Relaxed structures from a DFT study of an O vacancy near the interface of Al2O3 on GaN(0001)

They can include metastable forms and reference structures, such as a clean host or a free molecule. Learned potentials proposed many of the starting structures, and made any amorphous part.

A periodic cell (Al52Ga75H4N75O78), relaxed in r2SCAN:
284
Lattice="11.4785 0 0 -0.4415 11.47 0 -0.3313 -0.3754 23.6772" pbc="T T T"
N 0.803 10.08 0.021
N 8.76 2.45 0.122
N 2.542 3.989 0.051
N 7.878 5.484 0.069
N 6.549 0.167 0.234
N 0.346 1.679 0.191
N 10.971 4.764 0.176
N 4.757 6.266 0.193
N 10.052 7.831 0.229
N 6.968 8.55 0.159
N 3.922 9.366 0.204
N 1.701 7.051 0.254
N 9.168 10.886 0.267
Ga 5.166 1.471 0.675
Ga 2.167 2.187 0.698
Ga 7.372 3.726 0.697
Ga 2.548 10.621 0.741
Ga 8.312 0.72 0.85
Ga 10.489 2.99 0.8
Ga 4.319 4.463 0.753
Ga 1.253 5.232 0.81
Ga 9.594 6.016 0.807
Ga 6.569 6.746 0.788
Ga 3.488 7.574 0.831
Ga 0.341 8.343 0.806
Ga 5.684 9.824 0.842
Ga 10.978 11.325 0.79
Ga 8.705 9.071 0.863
N 5.189 1.432 2.661
N 2.12 2.194 2.668
N 10.511 2.958 2.739
N 7.403 3.717 2.685
N 4.312 4.48 2.713
N 1.243 5.251 2.746
N 6.537 6.777 2.741
N 0.359 8.316 2.747
N 2.546 10.612 2.704
N 10.963 11.363 2.732
N 8.295 0.68 2.774
N 9.623 6.011 2.754
N 3.442 7.554 2.762
N 8.734 9.078 2.79
N 5.656 9.845 2.771
Ga 3.436 0.925 3.342
Ga 5.643 3.206 3.336
Ga 6.514 0.175 3.366
Ga 0.364 1.682 3.364
Ga 8.733 2.47 3.377
Ga 2.556 3.964 3.37
Ga 10.953 4.742 3.388
Ga 7.851 5.491 3.364
Ga 4.765 6.264 3.366
Ga 1.676 7.035 3.395
Ga 10.07 7.797 3.392
Ga 6.969 8.559 3.405
Ga 3.874 9.345 3.377
Ga 0.8 10.094 3.394
Ga 9.188 10.87 3.388
N 6.518 0.165 5.312
N 3.425 0.919 5.3
N 0.353 1.676 5.319
N 8.741 2.455 5.327
N 5.641 3.212 5.294
N 2.541 3.969 5.325
N 10.949 4.736 5.338
N 7.853 5.504 5.313
N 4.755 6.275 5.318
N 1.664 7.023 5.339
N 10.071 7.793 5.338
N 6.971 8.572 5.344
N 3.867 9.332 5.324
N 0.787 10.082 5.336
N 9.189 10.865 5.332
Ga 8.291 0.661 5.949
Ga 5.189 1.432 5.939
Ga 7.407 3.724 5.946
Ga 4.312 4.487 5.936
Ga 6.529 6.78 5.948
Ga 2.109 2.187 5.978
Ga 10.512 2.951 5.974
Ga 1.226 5.248 6.002
Ga 9.619 6.011 5.968
Ga 3.421 7.546 5.972
Ga 0.353 8.299 6.004
Ga 8.752 9.075 5.968
Ga 5.633 9.85 5.955
Ga 2.545 10.605 5.968
Ga -0.523 11.363 5.984
N -0.072 -0.119 7.933
N 8.287 0.649 7.897
N 5.179 1.434 7.884
N 2.102 2.183 7.941
N 10.512 2.938 7.933
N 7.406 3.724 7.894
N 4.303 4.496 7.883
N 9.614 6.003 7.913
N 6.531 6.794 7.891
N 3.401 7.543 7.923
N 0.358 8.283 7.949
N 8.766 9.075 7.909
N 5.623 9.857 7.902
N 2.535 10.597 7.909
N 1.212 5.238 7.969
Ga 6.51 0.178 8.534
Ga 3.429 0.891 8.55
Ga 8.728 2.43 8.516
Ga 5.628 3.22 8.489
Ga 7.847 5.517 8.538
Ga 4.757 6.289 8.501
Ga 6.982 8.597 8.497
Ga 3.853 9.329 8.545
Ga 0.34 1.649 8.596
Ga 2.558 3.97 8.564
Ga 10.909 4.734 8.59
Ga 10.078 7.778 8.6
Ga 0.793 10.051 8.631
Ga 9.194 10.864 8.554
Ga 1.651 7.02 8.67
N 5.622 3.238 10.427
N 4.774 6.306 10.43
N 6.985 8.649 10.426
N 6.479 0.223 10.488
N 3.43 0.875 10.505
N 8.713 2.423 10.451
N 2.592 3.941 10.541
N 7.812 5.514 10.497
N 10.054 7.754 10.521
N 3.847 9.33 10.492
N 9.211 10.887 10.498
N 0.332 1.638 10.593
N 10.859 4.719 10.57
N 0.812 10.019 10.562
N 1.667 6.948 10.658
Ga 7.394 3.71 11.002
Ga 6.519 6.854 11.039
Ga 8.784 9.098 11.044
Ga 5.628 9.887 11.024
Ga 5.149 1.498 11.097
Ga 2.129 2.146 11.09
Ga 10.44 2.91 11.104
Ga 4.368 4.545 11.057
Ga 3.443 7.548 11.124
Ga 8.275 0.643 11.165
Ga 1.181 5.142 11.169
Ga 9.547 6.037 11.214
Ga 2.528 10.566 11.2
Ga -0.497 11.251 11.226
Ga 0.305 8.225 11.624
H 8.232 0.585 12.698
O 7.305 3.38 12.839
O 6.624 7.335 12.817
O 4.763 2.029 12.92
O 0.999 4.35 12.88
O 4.772 4.779 12.93
O 3.905 7.512 12.93
O 9.014 9.069 12.901
O 5.415 9.953 12.858
O 1.988 1.889 12.985
O 10.3 2.674 13.038
O 9.085 6.164 13.078
O -0.249 10.84 13.072
O 2.645 10.789 13.12
Al 8.181 7.699 13.617
Al 0.493 2.537 13.714
Al 5.676 3.396 13.736
Al 5.376 8.336 13.782
Al 8.674 2.885 13.881
Al 4.082 6.078 13.924
Al 4.251 10.754 13.932
Al 10.526 9.367 13.984
Al 3.376 2.054 14.111
Al 1.16 11.18 14.271
Al 1.174 4.903 14.485
O 8.545 1.337 14.764
Al 9.45 5.758 14.788
O 6.99 8.626 14.808
O 0.295 1.053 14.897
O 2.563 5.886 14.861
O 5.402 0.555 14.961
O 4.172 3.42 14.998
O 9.633 7.703 14.992
O 4.412 9.386 15.003
O 9.002 4.071 15.104
O 5.148 6.826 15.064
O 6.701 3.039 15.209
O 1.253 3.263 15.199
O -0.306 5.437 15.17
O 0.616 9.703 15.237
O 9.409 10.352 15.224
Al 10.073 0.618 15.344
O 2.949 0.732 15.26
Al 6.919 1.222 15.584
O 7.622 6.009 15.666
Al 7.887 9.738 15.873
Al 6.534 7.347 16.118
Al 7.522 4.298 16.274
Al 4.375 0.864 16.544
Al 2.479 6.521 16.537
O 7.119 11.131 16.513
Al 0.637 2.163 16.613
O 10.326 1.651 16.745
Al 4.315 3.918 16.72
O 2.658 8.248 16.689
Al 4.125 9.173 16.68
Al 9.548 7.784 16.784
Al 0.928 8.923 16.861
Al -0.221 5.342 16.962
O 0.815 6.755 17.046
O 7.94 8.396 17.048
O 6.07 1.482 17.192
O 9.684 6.097 17.213
O 5.919 4.524 17.332
O 3.756 2.382 17.393
O 5.356 8.038 17.36
O 0.216 3.726 17.526
O 3.212 5.197 17.451
O 10.696 8.872 17.501
O 3.986 10.763 17.457
O 8.56 3.938 17.759
O 1.384 1.273 17.94
Al 9.487 2.499 18.024
Al 7.079 0.399 18.059
O 1.551 9.778 18.419
O 8.479 1.188 18.69
Al 9.056 5.554 18.843
Al 1.495 -0.062 19.083
Al 3.465 2.359 19.146
Al 5.093 7.674 19.077
Al 5.93 4.656 19.155
Al 10.2 9.216 19.225
O 5.881 10.836 19.26
O -0.653 10.974 19.326
O 10.553 2.238 19.435
Al 0.333 3.501 19.385
O 2.19 3.632 19.442
O 10.783 5.058 19.374
Al 2.952 5.318 19.406
O 4.679 6.001 19.419
O 3.762 8.813 19.39
O 8.64 10.162 19.358
Al 4.074 10.652 19.358
O 3.365 0.593 19.55
O 1.722 6.639 19.534
O 9.646 7.313 19.487
Al 9.858 0.494 19.642
O 4.932 3.277 19.711
O 7.525 5.225 19.747
Al 1.97 8.456 19.666
Al -0.134 6.699 19.948
O 6.51 8.12 19.943
Al 7.084 9.73 19.888
O 0.183 8.524 20.128
O 1.587 -0.284 21.109
O 0.524 3.62 21.305
O 3.078 5.129 21.318
O 3.983 10.626 21.309
O 9.339 0.649 21.387
O 6.774 2.088 21.364
O 3.44 2.272 21.483
O 2.084 8.661 21.488
Al 5.3 2.956 21.615
O 8.99 3.872 21.593
O 5.815 4.776 21.606
O 10.859 6.268 21.65
Al 3.151 0.441 21.666
Al 7.598 5.125 21.713
O 4.839 7.644 21.742
O 10.019 9.276 21.694
Al 0.499 9.601 21.749
O 7.229 9.778 21.655
Al 2.246 3.631 21.829
O 7.991 6.901 21.764
Al 8.385 2.139 21.918
Al 6.637 8.075 21.903
Al 10.631 4.498 22.002
Al 4.491 5.901 22.019
Al 9.627 7.511 22.042
Al 3.69 9.014 22.036
Al 8.773 10.491 22.125
H -0.013 1.288 22.847
H 6.257 -0.243 22.89
H 1.37 6.694 22.912
N 3.099 0.508 23.636
N 5.273 2.855 23.659

A periodic cell (Al52Ga75H4N75O78), relaxed in r2SCAN:
284
Lattice="11.4785 0 0 -0.4415 11.47 0 -0.3313 -0.3754 23.6772" pbc="T T T"
N 7.859 5.495 0.037
N 0.794 10.083 0.039
N 8.738 2.455 0.115
N 2.524 4.002 0.062
N 10.951 4.78 0.122
N 6.537 0.168 0.233
N 0.334 1.683 0.191
N 4.748 6.262 0.177
N 6.96 8.553 0.151
N 3.9 9.359 0.187
N 1.682 7.057 0.251
N 10.04 7.83 0.296
N 9.153 10.892 0.284
Ga 5.157 1.479 0.671
Ga 2.157 2.193 0.697
Ga 7.351 3.736 0.678
Ga 4.309 4.461 0.747
Ga 2.544 10.623 0.746
Ga 10.474 3.004 0.774
Ga 1.225 5.235 0.797
Ga 9.574 5.999 0.805
Ga 6.557 6.747 0.776
Ga 3.478 7.568 0.824
Ga 0.34 8.351 0.835
Ga 5.665 9.823 0.829
Ga 10.965 11.332 0.802
Ga 8.297 0.729 0.857
Ga 8.681 9.085 0.888
N 5.185 1.432 2.662
N 2.112 2.191 2.669
N 10.502 2.961 2.723
N 7.396 3.72 2.676
N 4.308 4.478 2.71
N 1.228 5.251 2.74
N 6.533 6.778 2.734
N 2.541 10.612 2.708
N 10.954 11.363 2.742
N 8.288 0.682 2.782
N 9.612 6.005 2.753
N 3.437 7.553 2.758
N 0.354 8.319 2.768
N 8.723 9.083 2.81
N 5.649 9.845 2.764
Ga 3.432 0.925 3.344
Ga 5.641 3.204 3.334
Ga 6.507 0.174 3.371
Ga 0.355 1.685 3.362
Ga 8.726 2.475 3.375
Ga 2.55 3.964 3.359
Ga 10.942 4.739 3.388
Ga 7.842 5.488 3.367
Ga 4.765 6.261 3.358
Ga 1.673 7.032 3.394
Ga 10.058 7.792 3.393
Ga 6.957 8.559 3.412
Ga 3.87 9.347 3.376
Ga 0.796 10.1 3.404
Ga 9.18 10.874 3.406
N 6.521 0.163 5.32
N 3.426 0.913 5.303
N 0.348 1.67 5.32
N 8.74 2.451 5.331
N 5.647 3.204 5.295
N 2.544 3.962 5.317
N 10.943 4.729 5.34
N 7.852 5.497 5.319
N 4.765 6.27 5.31
N 1.666 7.022 5.34
N 10.064 7.788 5.342
N 3.87 9.339 5.326
N 0.786 10.084 5.345
N 6.97 8.57 5.353
N 9.187 10.861 5.354
Ga 4.32 4.48 5.925
Ga 3.436 7.547 5.949
Ga 8.29 0.661 5.969
Ga 5.188 1.427 5.951
Ga 2.106 2.178 5.973
Ga 10.511 2.942 5.98
Ga 7.408 3.718 5.96
Ga 1.227 5.238 5.984
Ga 9.614 6.006 5.975
Ga 6.535 6.777 5.956
Ga 0.346 8.3 5.992
Ga 8.751 9.07 5.987
Ga 5.638 9.851 5.967
Ga 2.543 10.605 5.982
Ga -0.525 11.36 6.002
N 8.295 0.644 7.923
N 5.177 1.424 7.898
N 2.1 2.166 7.933
N 10.52 2.923 7.939
N 7.417 3.716 7.913
N 4.322 4.486 7.869
N 1.22 5.227 7.95
N 9.614 5.999 7.927
N 6.549 6.792 7.901
N 3.436 7.548 7.893
N 0.353 8.281 7.939
N 8.774 9.061 7.938
N 5.639 9.861 7.915
N 2.528 10.594 7.93
N -0.509 11.335 7.958
Ga 8.742 2.425 8.548
Ga 5.636 3.205 8.51
Ga 2.578 3.948 8.528
Ga 4.775 6.278 8.488
Ga 6.986 8.595 8.528
Ga 3.868 9.336 8.539
Ga 6.514 0.183 8.567
Ga 3.426 0.893 8.581
Ga 0.348 1.634 8.621
Ga 10.91 4.72 8.577
Ga 7.849 5.507 8.567
Ga 1.684 7.027 8.569
Ga 10.085 7.763 8.615
Ga 9.197 10.853 8.586
Ga 0.79 10.034 8.65
N 5.631 3.221 10.443
N 4.798 6.296 10.411
N 6.486 0.24 10.52
N 3.403 0.877 10.537
N 8.745 2.426 10.488
N 2.615 3.929 10.485
N 7.819 5.509 10.535
N 1.727 6.975 10.525
N 6.997 8.651 10.464
N 3.862 9.349 10.477
N 9.217 10.862 10.534
N 0.339 1.594 10.612
N 10.882 4.711 10.554
N 10.09 7.727 10.569
N 0.796 9.946 10.619
Ga 7.395 3.692 11.045
Ga 1.241 5.175 10.976
Ga 10.484 2.897 11.14
Ga 4.379 4.536 11.057
Ga 6.518 6.853 11.084
Ga 3.495 7.56 11.068
Ga 8.795 9.082 11.097
Ga 5.63 9.91 11.069
Ga 8.284 0.644 11.193
Ga 5.126 1.498 11.183
Ga 2.119 2.166 11.158
Ga 2.528 10.561 11.212
Ga 9.547 6 11.272
Ga -0.504 11.221 11.297
Ga 0.38 8.113 11.452
H 8.321 0.591 12.728
O 1.151 4.939 12.811
O 7.313 3.338 12.871
O 4.799 4.785 12.901
O 6.584 7.393 12.851
O 3.905 7.526 12.875
O 5.312 10.037 12.88
O 4.7 1.965 12.976
O 1.838 2.355 12.992
O 9.074 8.982 12.951
O 10.416 2.979 13.092
O 9.061 6.158 13.143
O -0.298 10.719 13.135
O 2.529 10.791 13.097
Al 5.612 3.323 13.747
Al 8.136 7.677 13.682
Al 0.572 3.514 13.755
Al 0.877 6.383 13.799
Al 5.289 8.426 13.801
Al 8.74 2.924 13.888
Al 4.058 6.08 13.886
Al 4.133 10.941 13.968
Al 10.423 9.349 14.184
Al 1.122 11.079 14.321
Al 2.954 2.333 14.394
O 2.445 6.187 14.7
O 8.663 1.367 14.779
O -0.234 5.309 14.826
Al 9.4 5.769 14.911
O 6.948 8.652 14.859
O 5.565 0.51 15.012
O 4.144 3.585 14.979
O 4.272 9.46 14.982
O 5.064 6.867 15.078
O 9.637 7.698 15.097
O 3.113 0.686 15.174
O 6.668 3.013 15.224
O 8.978 4.069 15.159
O 0.627 9.496 15.173
O 0.462 0.717 15.267
O 1.444 3.085 15.28
O 9.372 10.341 15.288
Al 10.168 0.587 15.411
Al 7.034 1.22 15.609
O 7.549 5.999 15.659
Al 7.894 9.684 15.974
Al 6.48 7.342 16.128
Al 7.46 4.274 16.262
Al 2.496 6.552 16.426
Al 4.518 0.871 16.504
Al 0.7 2.06 16.63
Al -0.071 5.225 16.627
O 7.207 11.131 16.596
Al 4.317 3.977 16.703
Al 4.102 9.217 16.673
O 10.362 1.641 16.799
O 0.777 6.758 16.808
O 2.662 8.252 16.797
Al 0.924 8.858 16.838
O 9.777 5.876 16.94
Al 9.562 7.647 17.04
O 7.928 8.309 17.098
O 6.149 1.506 17.223
O 3.8 2.383 17.275
O 5.901 4.554 17.343
O 3.184 5.236 17.375
O 5.335 8.09 17.359
O 10.702 8.935 17.427
O 0.21 3.719 17.473
O 4.011 10.797 17.483
O 8.501 3.879 17.75
Al 9.491 2.489 18.032
Al 7.106 0.407 18.106
O 1.525 1.433 18.135
O 1.514 9.801 18.423
Al 9.057 5.394 18.698
O 8.492 1.2 18.75
Al 3.294 2.322 18.971
O 9.658 7.22 19.003
Al 5.064 7.693 19.066
Al 10.281 9.365 19.103
Al 1.55 -0.041 19.153
Al 5.882 4.645 19.175
Al 0.333 3.516 19.344
O 5.909 10.822 19.288
O -0.627 11.074 19.275
O 10.558 2.259 19.447
O 2.165 3.696 19.384
O 10.699 4.984 19.433
Al 2.914 5.35 19.367
O 4.634 6.02 19.39
O 1.639 6.654 19.432
O 3.735 8.827 19.426
O 8.689 10.153 19.374
Al 4.099 10.661 19.385
O 3.389 0.594 19.593
Al 1.923 8.46 19.638
Al 9.876 0.547 19.682
O 4.824 3.265 19.662
O 7.522 5.213 19.7
Al -0.229 6.688 19.831
O 6.491 8.113 19.94
Al 7.12 9.701 19.873
O 0.085 8.517 20.076
O 1.577 -0.298 21.119
O 6.734 2.083 21.338
O 0.528 3.639 21.292
O 3.035 5.166 21.302
O 3.97 10.621 21.334
O 9.339 0.654 21.411
O 3.402 2.285 21.538
Al 5.24 2.939 21.546
O 5.794 4.777 21.533
O 2.026 8.638 21.464
O 8.955 3.862 21.576
Al 7.591 5.136 21.648
O 10.768 6.324 21.562
O 7.244 9.768 21.642
Al 3.149 0.456 21.675
O 8.012 6.926 21.725
O 4.824 7.642 21.739
Al 2.232 3.653 21.84
O 10.023 9.272 21.753
Al 0.47 9.59 21.772
Al 8.343 2.143 21.911
Al 10.602 4.519 21.918
Al 6.625 8.077 21.892
Al 4.472 5.899 21.998
Al 3.65 8.997 22.01
Al 8.767 10.493 22.142
Al 9.616 7.534 22.15
H -0.021 1.287 22.847
H 6.244 -0.239 22.889
H 1.352 6.709 22.908
N 3.087 0.507 23.647
N 5.259 2.86 23.644

A periodic cell (Al52Ga75H4N75O78, charge +2), relaxed in r2SCAN:
284
Lattice="11.4785 0 0 -0.4415 11.47 0 -0.3313 -0.3754 23.6772" pbc="T T T"
N 2.541 3.994 0.039
N 0.807 10.085 0.044
N 8.763 2.463 0.126
N 7.887 5.5 0.062
N 6.556 0.172 0.237
N 0.35 1.685 0.196
N 10.971 4.782 0.178
N 4.767 6.268 0.2
N 6.979 8.556 0.161
N 3.922 9.364 0.209
N 1.703 7.056 0.258
N 10.063 7.833 0.292
N 9.173 10.898 0.275
Ga 5.177 1.478 0.674
Ga 2.173 2.194 0.694
Ga 7.376 3.74 0.695
Ga 4.321 4.463 0.747
Ga 10.494 2.998 0.798
Ga 1.26 5.234 0.808
Ga 9.593 6.014 0.833
Ga 6.576 6.753 0.79
Ga 3.495 7.572 0.836
Ga 0.36 8.351 0.836
Ga 5.689 9.829 0.838
Ga 2.558 10.626 0.75
Ga 10.982 11.334 0.802
Ga 8.315 0.731 0.854
Ga 8.703 9.09 0.884
N 5.203 1.435 2.664
N 2.129 2.196 2.667
N 10.52 2.962 2.74
N 7.414 3.723 2.687
N 4.322 4.479 2.712
N 6.549 6.779 2.747
N 2.558 10.614 2.716
N 10.972 11.365 2.746
N 8.305 0.686 2.781
N 1.252 5.252 2.751
N 9.631 6.011 2.776
N 3.452 7.552 2.771
N 0.373 8.318 2.775
N 8.743 9.083 2.81
N 5.668 9.846 2.772
Ga 3.449 0.931 3.334
Ga 5.655 3.207 3.331
Ga 6.525 0.176 3.365
Ga 0.375 1.688 3.358
Ga 8.743 2.475 3.377
Ga 2.569 3.963 3.364
Ga 10.964 4.74 3.39
Ga 7.857 5.491 3.371
Ga 4.78 6.26 3.36
Ga 1.691 7.032 3.4
Ga 10.078 7.799 3.398
Ga 6.976 8.559 3.408
Ga 3.89 9.345 3.37
Ga 0.812 10.099 3.401
Ga 9.195 10.876 3.392
N 6.535 0.161 5.317
N 3.443 0.924 5.298
N 0.366 1.679 5.321
N 8.756 2.453 5.337
N 5.659 3.211 5.297
N 2.558 3.963 5.327
N 10.961 4.731 5.348
N 7.867 5.5 5.325
N 4.777 6.269 5.321
N 3.891 9.328 5.324
N 9.198 10.862 5.341
N 1.681 7.018 5.357
N 10.084 7.79 5.358
N 6.985 8.566 5.355
N 0.801 10.081 5.356
Ga 5.209 1.432 5.931
Ga 7.421 3.721 5.949
Ga 4.33 4.481 5.929
Ga 2.576 10.609 5.938
Ga 8.304 0.66 5.951
Ga 2.122 2.182 5.97
Ga 10.524 2.947 5.977
Ga 1.241 5.233 5.985
Ga 9.629 6 5.963
Ga 6.546 6.775 5.953
Ga 3.452 7.542 5.951
Ga 0.366 8.293 5.99
Ga 8.759 9.076 5.963
Ga 5.654 9.848 5.955
Ga -0.519 11.372 5.965
N -0.07 -0.113 7.926
N 8.309 0.636 7.909
N 5.206 1.43 7.883
N 2.114 2.17 7.946
N 10.529 2.934 7.95
N 7.427 3.72 7.906
N 4.321 4.489 7.883
N 9.628 5.99 7.925
N 6.557 6.786 7.908
N 3.44 7.535 7.919
N 8.776 9.068 7.921
N 5.65 9.849 7.912
N 2.58 10.599 7.885
N 1.229 5.218 7.97
N 0.374 8.274 7.986
Ga 6.531 0.173 8.539
Ga 3.461 0.896 8.531
Ga 8.741 2.42 8.52
Ga 5.648 3.214 8.486
Ga 4.79 6.271 8.5
Ga 10.052 7.76 8.547
Ga 6.995 8.586 8.515
Ga 3.885 9.325 8.531
Ga 0.832 10.1 8.509
Ga 0.352 1.645 8.603
Ga 2.584 3.952 8.553
Ga 10.923 4.723 8.598
Ga 7.863 5.503 8.556
Ga 1.711 6.979 8.569
Ga 9.205 10.853 8.566
N 5.637 3.233 10.425
N 4.794 6.291 10.435
N 6.502 0.211 10.5
N 3.453 0.868 10.487
N 8.723 2.407 10.456
N 2.607 3.937 10.531
N 7.849 5.511 10.53
N 10.073 7.735 10.548
N 7.015 8.626 10.456
N 3.876 9.318 10.482
N 0.87 10.052 10.473
N 9.229 10.849 10.524
N 0.342 1.595 10.623
N 10.877 4.709 10.586
N 1.699 6.933 10.67
Ga 0.375 8.273 10.847
Ga 7.405 3.696 11.011
Ga 5.659 9.879 11.04
Ga 5.171 1.494 11.1
Ga 2.152 2.135 11.083
Ga 10.443 2.889 11.113
Ga 4.382 4.529 11.067
Ga 6.538 6.832 11.072
Ga 3.508 7.547 11.131
Ga 8.776 9.091 11.128
Ga 8.291 0.636 11.183
Ga 1.195 5.088 11.186
Ga 2.599 10.578 11.184
Ga -0.494 11.201 11.25
Ga 9.565 5.985 11.303
H 8.284 0.541 12.718
O 7.291 3.373 12.84
O 2.011 1.867 12.948
O 4.754 2.014 12.907
O 1.033 4.323 12.891
O 4.756 4.774 12.936
O 6.636 7.297 12.851
O 3.89 7.504 12.942
O 5.421 9.931 12.868
O 10.279 2.701 13.03
O 9.072 8.946 12.964
O -0.156 10.387 12.978
O 2.649 10.74 13.098
O 9.184 6.154 13.174
Al 0.477 2.44 13.672
Al 5.648 3.384 13.734
Al 8.175 7.615 13.716
Al 5.384 8.318 13.813
Al 8.662 2.917 13.895
Al 4.067 6.065 13.942
Al 4.251 10.735 13.94
Al 3.367 1.994 14.116
Al 10.384 9.361 14.241
Al 1.134 11.052 14.227
Al 1.218 4.786 14.521
O 0.194 0.871 14.574
O 8.519 1.37 14.797
O 6.988 8.605 14.839
O 2.551 5.853 14.883
O 5.342 0.576 14.956
O 4.13 3.391 14.995
Al 9.508 5.77 14.963
O 4.418 9.383 15.016
O 8.991 4.076 15.129
O 5.121 6.827 15.078
O 9.662 7.751 15.126
O 6.665 3.041 15.199
O 1.242 3.114 15.179
O -0.22 5.392 15.211
O 0.568 9.618 15.238
O 2.885 0.67 15.257
Al 10.065 0.66 15.309
O 9.33 10.406 15.279
Al 6.877 1.22 15.584
O 7.578 6.015 15.632
Al 7.851 9.706 15.944
Al 7.481 4.297 16.245
Al 6.503 7.332 16.154
Al 2.459 6.54 16.545
O 7.028 11.102 16.5
Al 4.334 0.854 16.562
O 10.461 1.713 16.661
Al 0.744 2.231 16.721
Al 4.289 3.917 16.72
O 2.647 8.264 16.669
Al 4.116 9.178 16.695
Al 0.906 8.892 16.889
Al -0.165 5.361 17.01
O 9.655 5.975 17.037
O 0.778 6.845 17.078
Al 9.531 7.744 17.065
O 7.892 8.363 17.106
O 6.038 1.492 17.192
O 5.895 4.534 17.32
O 3.717 2.384 17.395
O 5.325 8.032 17.377
O 0.371 3.778 17.547
O 3.173 5.199 17.454
O 10.671 9.007 17.466
O 3.973 10.762 17.478
O 8.528 3.885 17.733
Al 9.499 2.465 17.946
Al 7.047 0.397 18.047
O 1.427 1.281 18.005
O 1.537 9.767 18.443
O 8.518 1.142 18.585
Al 9.022 5.451 18.731
Al 1.529 -0.066 19.134
O 9.658 7.319 19.099
Al 5.082 7.678 19.098
Al 3.464 2.353 19.168
Al 5.916 4.661 19.153
Al 10.242 9.322 19.187
O 10.766 5.077 19.261
O 5.887 10.842 19.271
O 10.542 2.273 19.379
Al 0.338 3.525 19.404
Al 2.942 5.33 19.424
O 4.667 6.002 19.414
O 3.746 8.808 19.412
O 8.659 10.178 19.381
Al 4.081 10.643 19.387
O -0.637 11.038 19.35
O 2.199 3.633 19.497
O 1.688 6.635 19.53
Al 9.855 0.529 19.646
O 3.38 0.585 19.573
O 4.934 3.274 19.707
O 7.527 5.232 19.708
Al 1.949 8.446 19.683
Al -0.194 6.723 19.862
O 6.506 8.132 19.95
Al 7.095 9.736 19.891
O 0.129 8.521 20.116
O 1.598 -0.295 21.128
O 0.498 3.671 21.293
O 3.078 5.152 21.329
O 3.983 10.614 21.326
O 9.339 0.672 21.381
O 6.775 2.083 21.352
O 3.443 2.274 21.485
O 2.056 8.647 21.498
Al 5.306 2.958 21.612
O 8.981 3.882 21.581
O 5.828 4.787 21.589
O 10.751 6.29 21.552
Al 3.164 0.441 21.684
Al 7.608 5.149 21.693
O 8.015 6.931 21.737
O 4.84 7.647 21.746
O 10.018 9.272 21.729
O 7.233 9.793 21.657
Al 2.242 3.644 21.807
Al 0.491 9.6 21.778
Al 8.377 2.153 21.925
Al 6.639 8.091 21.902
Al 10.603 4.525 22.01
Al 4.501 5.905 22.026
Al 3.675 9.002 22.039
Al 9.622 7.535 22.144
Al 8.773 10.508 22.129
H 6.266 -0.24 22.893
H -0.013 1.287 22.852
H 1.385 6.711 22.915
N 3.107 0.512 23.647
N 5.281 2.862 23.655
